Relaxed crystal structures

W3Mo (Fm-3m), relaxed in r2SCAN:
{"group": "Fm-3m", "cell": {"a": 6.326}, "sites": [["W", "4a", 0, 0, 0], ["W", "8c", 0.25, 0.25, 0.25], ["Mo", "4b", 0.5, 0.5, 0.5]]}

Nb5W4 (I4/mmm), relaxed in r2SCAN:
{"group": "I4/mmm", "cell": {"a": 9.729, "c": 3.222}, "sites": [["Nb", "2a", 0, 0, 0], ["Nb", "8i", 0.3277, 0, 0], ["W", "8h", 0.3311, 0.3311, 0]]}

Nb5W4 (P-3m1), relaxed in r2SCAN:
{"group": "P-3m1", "cell": {"a": 4.561, "c": 8.421}, "sites": [["Nb", "1a", 0, 0, 0], ["Nb", "2d", "1/3", "2/3", 0.1128], ["W", "2d", "1/3", "2/3", 0.774], ["W", "2c", 0, 0, 0.3336], ["Nb", "2d", "1/3", "2/3", 0.4455]]}

WSi2 (I4/mmm), relaxed in r2SCAN:
{"group": "I4/mmm", "cell": {"a": 3.211, "c": 7.799}, "sites": [["W", "2a", 0, 0, 0], ["Si", "4e", 0, 0, 0.3349]]}

W4Mo5 (I4/mmm), relaxed in r2SCAN:
{"group": "I4/mmm", "cell": {"a": 9.476, "c": 3.157}, "sites": [["W", "8h", 0.3334, 0.3334, 0], ["Mo", "2a", 0, 0, 0], ["Mo", "8i", 0.3333, 0, 0]]}

W4Mo5 (I4/mmm), relaxed in r2SCAN:
{"group": "I4/mmm", "cell": {"a": 3.157, "c": 28.441}, "sites": [["Mo", "2a", 0, 0, 0], ["Mo", "4e", 0, 0, 0.1112], ["Mo", "4e", 0, 0, 0.2224], ["W", "4e", 0, 0, 0.3334], ["W", "4e", 0, 0, 0.4445]]}

Nb5W3 (P4/mmm), relaxed in r2SCAN:
{"group": "P4/mmm", "cell": {"a": 3.237, "c": 13.057}, "sites": [["Nb", "1a", 0, 0, 0], ["Nb", "2g", 0, 0, 0.245], ["Nb", "2h", 0.5, 0.5, 0.378], ["W", "1b", 0, 0, 0.5], ["W", "2h", 0.5, 0.5, 0.1247]]}

Nb5W3 (R3m), relaxed in r2SCAN:
{"group": "R3m", "cell": {"a": 4.569, "c": 22.599}, "sites": [["Nb", "3a", 0, 0, 0], ["W", "3a", 0, 0, 0.1269], ["W", "3a", 0, 0, 0.2504], ["Nb", "3a", 0, 0, 0.3741], ["Nb", "3a", 0, 0, 0.5005], ["W", "3a", 0, 0, 0.6237], ["Nb", "3a", 0, 0, 0.7504], ["Nb", "3a", 0, 0, 0.8766]]}

Nb5W3 (Cmmm), relaxed in r2SCAN:
{"group": "Cmmm", "cell": {"a": 3.231, "b": 4.579, "c": 18.449}, "sites": [["Nb", "2a", 0, 0, 0], ["Nb", "4k", 0, 0, 0.2458], ["Nb", "4l", 0, 0.5, 0.3773], ["W", "2d", 0, 0, 0.5], ["W", "4l", 0, 0.5, 0.1233]]}
